Relaxed structures from a DFT study of the perfect screw dislocation in BAs (F-43m)

They can include metastable forms and reference structures, such as a clean host or a free molecule. Learned potentials proposed many of the starting structures, and made any amorphous part.

A clean dipole's atoms and cell (144 As and 144 B atoms), relaxed in r2SCAN:
288
Lattice="18.0298 -16.6331 1.6918 17.4778 16.6331 -1.6916 0 0 6.7669" pbc="T T T"
As 23.544 7.987 -0.714
B 11.733 5.82 -0.505
As 11.735 7.892 -0.508
B 19.586 8.698 -0.463
As 15.685 5.185 -0.396
B 17.639 5.903 -0.412
As 17.628 7.979 -0.41
B 13.69 8.609 -0.418
As 19.567 10.779 -0.376
B 21.518 11.513 -0.436
As 13.68 10.684 -0.35
B 15.624 11.409 -0.3
As 15.579 13.487 -0.15
B 17.5 14.215 -0.099
B 28.644 0.257 -0.012
As 32.567 -0.377 0.057
As 2.936 -0.31 0.144
B 34.488 0.351 0.11
As 17.455 16.295 0.067
B 4.914 0.354 0.296
B 30.503 3.059 0.349
B 25.353 0.459 0.355
As 28.544 2.334 0.436
B 23.479 -2.271 0.514
As 4.836 2.445 0.452
As 8.083 -6.024 0.631
B 6.8 3.087 0.626
As 6.795 5.187 0.7
B 26.518 5.853 0.68
As 26.532 7.915 0.669
B 25.797 -8.003 0.961
As 25.806 -5.92 1.032
B 24.501 3.255 1.02
As 24.522 5.274 0.95
B 8.768 5.834 0.981
As 8.775 7.902 0.99
B 22.555 8.691 1.051
As 22.562 10.779 1.109
B 27.77 -5.267 1.209
As 10.786 2.357 1.212
As 22.533 2.544 1.204
As 12.73 5.146 1.226
B 20.59 5.925 1.184
As 20.584 8.003 1.187
B 10.743 8.583 1.151
B 12.746 3.071 1.306
B 18.649 3.143 1.344
As 18.631 5.218 1.274
B 14.688 5.859 1.28
As 14.678 7.933 1.279
B 16.63 8.651 1.295
B 12.692 11.371 1.342
As 27.737 -3.193 1.364
B 22.438 0.513 1.362
As 16.702 2.424 1.396
As 16.608 10.724 1.372
B 18.548 11.453 1.365
B 29.684 -2.493 1.514
As 20.576 -0.291 1.518
As 9.056 -0.482 1.567
As 14.823 -0.378 1.622
B 10.937 0.289 1.589
B 16.756 0.348 1.562
As 18.436 13.525 1.576
As 3.972 -3.041 1.706
B 20.593 -2.386 1.698
As 29.612 -0.422 1.688
As 7.2 -3.24 1.754
As 18.713 -3.11 1.775
B 14.88 -2.456 1.786
B 31.559 0.311 1.764
B 1.901 0.387 1.833
As 12.948 -3.185 1.865
B 9.1 -2.521 1.907
As 16.968 -14.206 1.958
B 18.913 -13.482 2.008
As 16.884 -5.911 1.98
B 12.969 -5.26 2.008
B 18.824 -5.183 1.986
As 31.504 2.384 1.992
As 13.005 -11.495 2.124
As 18.901 -11.407 2.078
B 14.964 -10.778 2.07
As 14.953 -8.703 2.072
B 16.906 -7.984 2.056
As 11.023 -5.979 2.139
As 5.798 -0.216 2.139
B 3.822 3.178 2.111
B 20.855 -10.687 2.167
As 20.855 -8.616 2.163
B 11.021 -8.044 2.199
As 22.836 -5.844 2.242
B 25.402 0.5 2.208
B 27.518 3.065 2.246
B 22.825 -7.923 2.301
B 7.072 -5.241 2.321
As 27.528 5.138 2.298
B 23.5 -2.209 2.368
As 7.767 2.501 2.434
B 25.52 8.631 2.394
As 25.521 2.499 2.609
B 24.825 -5.237 2.721
B 5.747 -2.208 2.675
As 9.77 5.149 2.745
B 23.541 5.924 2.704
As 23.545 7.996 2.692
B 7.649 0.501 2.834
B 9.763 3.072 2.797
As 28.775 -5.983 2.904
As 23.551 -0.216 2.903
B 21.577 3.18 2.932
As 21.573 5.249 2.866
B 11.736 5.835 2.882
As 11.731 7.909 2.878
B 19.582 8.689 2.914
B 21.514 11.488 2.917
As 19.63 2.463 3.05
As 15.681 5.18 2.985
B 17.636 5.899 2.969
As 17.626 7.973 2.97
B 13.688 8.616 2.966
As 13.674 10.691 3.036
As 19.563 10.764 2.997
B 26.854 -2.52 3.136
As 13.75 2.382 3.051
B 15.701 3.105 3.06
B 15.619 11.413 3.089
As 30.701 -3.186 3.178
B 19.655 0.388 3.209
As 24.954 -3.238 3.289
As 21.725 -3.04 3.339
B 32.633 -2.457 3.257
B 2.839 -2.384 3.344
As 17.732 -0.338 3.283
B 13.805 0.31 3.279
As 15.568 13.489 3.255
B 17.499 14.216 3.314
As 11.859 -0.423 3.355
As 32.576 -0.379 3.421
As 15.855 -3.146 3.501
B 11.93 -2.493 3.529
B 17.776 -2.418 3.45
As 26.81 -0.482 3.476
As 2.822 -0.29 3.525
B 28.691 0.288 3.455
B 34.51 0.348 3.48
As 17.443 16.294 3.481
As 19.906 -14.171 3.685
B 15.978 -13.527 3.674
As 15.957 -11.451 3.749
As 13.957 -5.948 3.7
As 19.842 -5.855 3.73
B 15.9 -5.223 3.65
As 9.983 -3.193 3.68
B 4.685 0.513 3.68
B 30.501 3.072 3.739
B 17.913 -10.732 3.766
As 17.903 -8.655 3.764
B 13.968 -8.022 3.769
B 19.861 -7.936 3.818
B 10.016 -5.268 3.834
B 21.793 -5.118 3.789
As 28.541 2.356 3.832
As 4.779 2.544 3.839
As 21.847 -11.388 3.869
B 12.015 -10.807 3.853
As 12.014 -8.737 3.857
B 23.815 -10.716 4.031
As 23.822 -8.649 4.045
As 8.052 -5.92 4.013
B 6.748 3.254 4.024
B 26.52 5.835 4.049
As 26.527 7.908 4.034
As 6.769 5.273 4.095
B 25.815 -8.061 4.335
As 24.55 5.186 4.34
As 25.836 -6.024 4.41
B 24.554 3.087 4.416
B 8.763 5.855 4.376
As 8.777 7.92 4.392
B 22.537 8.708 4.438
B 5.725 -2.271 4.529
As 22.538 10.784 4.504
B 27.805 -5.33 4.587
As 10.79 2.334 4.605
As 22.59 2.445 4.591
As 12.73 5.14 4.609
B 20.576 5.944 4.569
As 20.574 8.013 4.573
B 10.744 8.589 4.553
As 27.87 -3.284 4.745
B 22.668 0.355 4.747
B 7.599 0.459 4.688
B 12.75 3.059 4.692
B 18.636 3.15 4.727
As 18.624 5.224 4.657
B 14.689 5.857 4.663
As 14.68 7.933 4.661
B 16.636 8.653 4.678
B 12.69 11.372 4.737
B 18.568 11.455 4.746
As 16.692 2.426 4.777
As 16.618 10.73 4.753
As 3.896 -3.075 4.937
B 29.756 -2.504 4.899
As 20.689 -0.308 4.899
B 16.734 0.35 4.933
As 14.813 -0.378 4.986
As 18.529 13.529 4.968
B 20.771 -2.374 5.07
As 29.724 -0.415 5.072
B 10.891 0.257 5.054
B 31.622 0.314 5.15
As 12.94 -3.187 5.226
As 18.805 -3.103 5.15
B 14.86 -2.458 5.152
As 5.753 -0.28 5.221
As 16.977 -14.21 5.338
B 1.897 0.386 5.252
B 18.924 -13.491 5.39
B 16.911 -7.977 5.441
As 16.894 -5.901 5.365
B 12.965 -5.263 5.381
B 18.843 -5.176 5.372
As 31.516 2.386 5.371
As 13.007 -11.487 5.511
As 18.906 -11.417 5.461
B 14.965 -10.772 5.456
B 20.863 -10.711 5.549
As 14.957 -8.697 5.457
As 20.854 -8.634 5.545
As 11.018 -5.981 5.5
B 9.05 -2.594 5.454
B 3.821 3.181 5.529
B 11.018 -8.051 5.565
As 22.817 -5.86 5.614
As 9.062 -0.559 5.611
B 22.819 -7.945 5.679
As 7.761 2.414 5.668
B 27.493 3.058 5.658
As 27.512 5.14 5.689
B 7.06 -5.294 5.785
As 7.128 -3.26 5.796
B 25.539 8.572 5.779
B 24.814 -5.298 6.024
As 24.881 -3.263 6.014
As 25.515 2.417 6.142
As 9.761 5.129 6.12
B 23.536 5.925 6.058
As 26.815 -0.559 6.199
B 9.741 3.052 6.152
As 21.571 5.244 6.22
As 28.774 -5.978 6.31
B 21.574 3.179 6.28
B 26.804 -2.595 6.355
As 13.762 2.388 6.439
As 19.627 2.461 6.414
B 15.708 3.111 6.448
As 30.694 -3.186 6.584
As 17.719 -0.339 6.638
As 23.507 -0.28 6.588
B 19.65 0.386 6.558
B 32.614 -2.457 6.658
B 3.018 -2.377 6.74
As 11.97 -0.414 6.738
B 13.868 0.315 6.66
B 17.774 -2.418 6.805
As 15.844 -3.145 6.864
As 21.65 -3.076 6.871
B 12.002 -2.503 6.911
B 15.894 -5.221 7.03
As 19.904 -14.171 7.087
B 15.983 -13.524 7.054
As 15.96 -11.451 7.13
B 17.913 -10.733 7.146
As 17.903 -8.659 7.146
As 13.949 -5.944 7.082
As 19.839 -5.869 7.118
As 10.117 -3.284 7.065
B 12.006 -10.805 7.239
As 12.004 -8.728 7.242
B 13.962 -8.02 7.152
B 19.858 -7.943 7.2
B 10.052 -5.329 7.222
B 21.791 -5.146 7.199
As 21.848 -11.385 7.281
B 23.814 -10.701 7.442
As 23.819 -8.635 7.447

A clean dipole's atoms and cell (144 As and 144 B atoms), relaxed in r2SCAN:
288
Lattice="18.0532 -16.6401 1.7089 17.4793 16.6401 -1.685 0 0 6.7669" pbc="T T T"
As 23.549 7.999 -0.704
B 11.736 5.82 -0.499
As 11.737 7.895 -0.5
B 19.593 8.702 -0.454
As 15.69 5.183 -0.389
B 17.644 5.904 -0.405
As 17.635 7.98 -0.402
B 13.694 8.61 -0.411
As 19.574 10.783 -0.367
B 21.525 11.519 -0.426
As 13.683 10.686 -0.341
B 15.628 11.413 -0.291
As 15.581 13.491 -0.141
B 17.503 14.221 -0.091
As 32.596 -0.381 0.066
As 2.942 -0.31 0.147
B 28.761 0.284 0.099
B 34.517 0.351 0.122
As 17.453 16.301 0.075
As 26.951 -0.621 0.241
B 4.919 0.355 0.299
B 25.289 0.539 0.362
B 30.531 3.066 0.375
B 23.49 -2.27 0.527
As 4.837 2.446 0.453
As 28.575 2.352 0.467
As 8.09 -6.025 0.636
B 6.802 3.087 0.628
As 6.796 5.188 0.702
B 26.528 5.856 0.692
As 26.543 7.918 0.681
B 25.82 -8.017 0.983
B 24.508 3.274 1.019
As 24.526 5.289 0.955
B 8.77 5.832 0.986
As 8.778 7.901 0.998
As 25.835 -5.939 1.056
B 22.561 8.7 1.062
As 22.569 10.786 1.12
B 27.826 -5.354 1.233
As 10.79 2.355 1.216
As 22.538 2.545 1.204
As 12.736 5.141 1.23
B 20.595 5.929 1.192
As 20.59 8.008 1.196
B 10.75 8.571 1.173
B 22.425 0.509 1.347
B 12.751 3.068 1.31
B 18.652 3.145 1.349
As 18.636 5.221 1.28
B 14.693 5.858 1.286
As 14.684 7.932 1.286
B 16.636 8.653 1.302
As 27.806 -3.33 1.397
As 16.705 2.423 1.401
As 16.614 10.727 1.379
B 12.699 11.368 1.358
B 18.554 11.458 1.373
B 29.73 -2.509 1.543
As 20.567 -0.291 1.512
As 9.061 -0.484 1.572
As 14.825 -0.381 1.626
B 10.941 0.286 1.593
B 16.756 0.347 1.566
As 18.443 13.53 1.584
As 3.977 -3.042 1.708
B 20.6 -2.386 1.703
As 29.771 -0.415 1.733
As 7.206 -3.242 1.759
As 18.721 -3.113 1.781
B 14.886 -2.46 1.792
B 31.666 0.31 1.804
B 1.9 0.387 1.833
As 12.955 -3.189 1.871
B 9.106 -2.523 1.912
As 16.99 -14.213 1.972
B 18.935 -13.488 2.023
As 16.897 -5.915 1.989
B 12.978 -5.265 2.016
B 18.837 -5.186 1.996
As 31.539 2.384 2.016
As 13.025 -11.496 2.137
As 18.921 -11.413 2.092
B 14.982 -10.781 2.083
As 14.969 -8.707 2.083
B 16.922 -7.988 2.067
As 11.032 -5.983 2.146
As 5.803 -0.216 2.141
B 25.264 0.598 2.149
B 3.822 3.18 2.111
B 20.876 -10.692 2.182
As 20.874 -8.621 2.178
B 11.031 -8.049 2.207
B 22.844 -7.929 2.317
As 22.853 -5.85 2.254
B 7.079 -5.243 2.326
B 27.525 3.078 2.264
As 27.537 5.146 2.314
B 23.509 -2.201 2.38
As 7.77 2.5 2.437
B 25.53 8.633 2.407
As 25.517 2.54 2.627
B 24.841 -5.245 2.739
B 5.752 -2.209 2.678
B 23.547 5.933 2.713
As 23.551 8.004 2.702
As 26.893 -0.566 2.766
B 7.653 0.5 2.837
B 9.766 3.069 2.802
As 9.774 5.145 2.75
As 28.809 -6.005 2.949
As 23.518 -0.203 2.911
B 21.583 3.182 2.935
As 21.579 5.252 2.872
B 11.744 5.823 2.888
As 11.742 7.891 2.886
B 19.587 8.694 2.923
B 21.52 11.496 2.926
As 15.686 5.18 2.991
B 17.64 5.901 2.975
As 17.631 7.975 2.978
B 13.695 8.611 2.974
As 13.685 10.687 3.046
As 19.569 10.769 3.005
B 26.863 -2.588 3.096
As 13.754 2.38 3.056
As 19.635 2.464 3.053
B 15.705 3.104 3.065
B 15.628 11.412 3.098
As 30.732 -3.193 3.214
B 19.652 0.387 3.208
As 24.96 -3.248 3.302
As 21.734 -3.038 3.346
B 32.665 -2.462 3.29
B 2.843 -2.384 3.345
As 17.732 -0.339 3.286
B 13.807 0.308 3.284
As 15.579 13.489 3.265
B 17.509 14.22 3.323
As 11.862 -0.426 3.36
B 28.673 0.274 3.418
As 15.863 -3.15 3.508
B 11.937 -2.497 3.535
B 17.784 -2.42 3.456
As 32.624 -0.382 3.469
As 2.826 -0.289 3.524
B 34.549 0.347 3.52
As 17.464 16.3 3.49
As 19.928 -14.177 3.701
B 16.005 -13.53 3.691
As 13.968 -5.952 3.709
As 19.859 -5.856 3.742
B 15.911 -5.227 3.659
As 9.989 -3.197 3.685
B 4.689 0.513 3.68
As 15.978 -11.455 3.763
B 17.933 -10.735 3.78
As 17.921 -8.659 3.776
B 13.98 -8.027 3.779
B 19.88 -7.938 3.831
B 10.025 -5.272 3.841
B 21.811 -5.118 3.8
As 28.539 2.341 3.842
As 4.781 2.545 3.84
B 30.511 3.061 3.757
As 21.87 -11.392 3.885
B 12.027 -10.811 3.864
As 12.025 -8.741 3.867
B 23.838 -10.72 4.049
As 8.059 -5.923 4.019
B 6.75 3.255 4.025
As 26.538 7.912 4.049
As 23.845 -8.651 4.062
As 6.77 5.274 4.096
B 26.531 5.839 4.066
B 25.84 -8.061 4.357
As 25.858 -6.02 4.432
B 24.557 3.111 4.431
As 24.553 5.203 4.354
B 8.765 5.854 4.378
As 8.779 7.919 4.395
B 22.543 8.716 4.447
B 5.73 -2.271 4.532
B 10.751 8.58 4.547
As 22.545 10.791 4.513
B 27.818 -5.3 4.617
As 10.794 2.332 4.61
As 22.593 2.452 4.597
As 12.735 5.135 4.617
B 20.582 5.947 4.575
As 20.58 8.017 4.581
B 22.648 0.358 4.747
B 7.603 0.459 4.691
B 12.755 3.056 4.698
B 18.64 3.151 4.731
As 18.629 5.226 4.663
B 14.694 5.855 4.671
As 14.687 7.932 4.67
B 16.642 8.654 4.686
B 12.695 11.371 4.741
As 27.87 -3.219 4.78
As 16.696 2.426 4.781
As 16.625 10.732 4.763
B 18.574 11.459 4.756
As 3.899 -3.075 4.939
B 29.77 -2.5 4.929
As 20.679 -0.306 4.9
B 16.733 0.349 4.935
As 14.815 -0.381 4.989
As 18.536 13.533 4.978
B 20.778 -2.374 5.077
As 29.663 -0.421 5.095
B 10.894 0.255 5.059
As 12.947 -3.191 5.232
As 18.814 -3.105 5.158
B 14.867 -2.461 5.158
As 5.756 -0.28 5.223
B 31.6 0.311 5.168
B 1.909 0.387 5.254
As 17.002 -14.216 5.357
B 18.948 -13.496 5.408
As 16.906 -5.906 5.375
B 12.974 -5.267 5.389
B 18.856 -5.179 5.382
As 31.528 2.383 5.392
As 13.017 -11.499 5.521
As 18.927 -11.421 5.476
B 14.979 -10.782 5.468
As 14.969 -8.705 5.468
B 16.925 -7.983 5.452
As 11.028 -5.985 5.507
B 9.056 -2.596 5.459
B 3.823 3.183 5.53
B 20.886 -10.714 5.565
As 20.875 -8.636 5.56
B 11.029 -8.055 5.574
As 22.84 -5.857 5.631
As 9.065 -0.56 5.615
B 22.842 -7.945 5.695
As 7.764 2.414 5.67
B 27.511 3.043 5.675
As 27.526 5.134 5.704
B 7.066 -5.296 5.79
As 7.134 -3.262 5.8
B 25.548 8.578 5.792
B 24.843 -5.294 6.05
As 24.918 -3.253 6.065
As 25.527 2.422 6.133
As 9.764 5.129 6.125
B 23.539 5.941 6.067
B 9.744 3.052 6.156
As 21.576 5.251 6.227
As 28.807 -5.999 6.318
B 21.577 3.185 6.285
As 13.767 2.384 6.444
As 19.629 2.463 6.418
B 26.844 -2.603 6.463
B 15.712 3.109 6.453
As 30.723 -3.192 6.606
As 17.715 -0.341 6.64
As 23.506 -0.288 6.567
B 19.641 0.387 6.557
B 32.644 -2.461 6.679
B 3.022 -2.377 6.742
As 11.974 -0.417 6.743
B 13.872 0.311 6.664
B 17.781 -2.42 6.811
As 15.851 -3.149 6.87
As 21.662 -3.078 6.879
B 12.009 -2.506 6.917
B 15.905 -5.226 7.039
As 19.93 -14.177 7.104
B 15.999 -13.533 7.068
As 15.976 -11.458 7.143
As 13.959 -5.949 7.091
As 19.854 -5.873 7.129
As 10.123 -3.286 7.07
B 17.931 -10.739 7.16
As 17.919 -8.664 7.158
B 13.975 -8.026 7.163
B 19.875 -7.948 7.213
B 10.06 -5.332 7.229
B 21.805 -5.149 7.211
As 21.871 -11.391 7.298
B 12.019 -10.815 7.25
As 12.016 -8.736 7.251
B 23.837 -10.708 7.46
As 23.841 -8.642 7.464
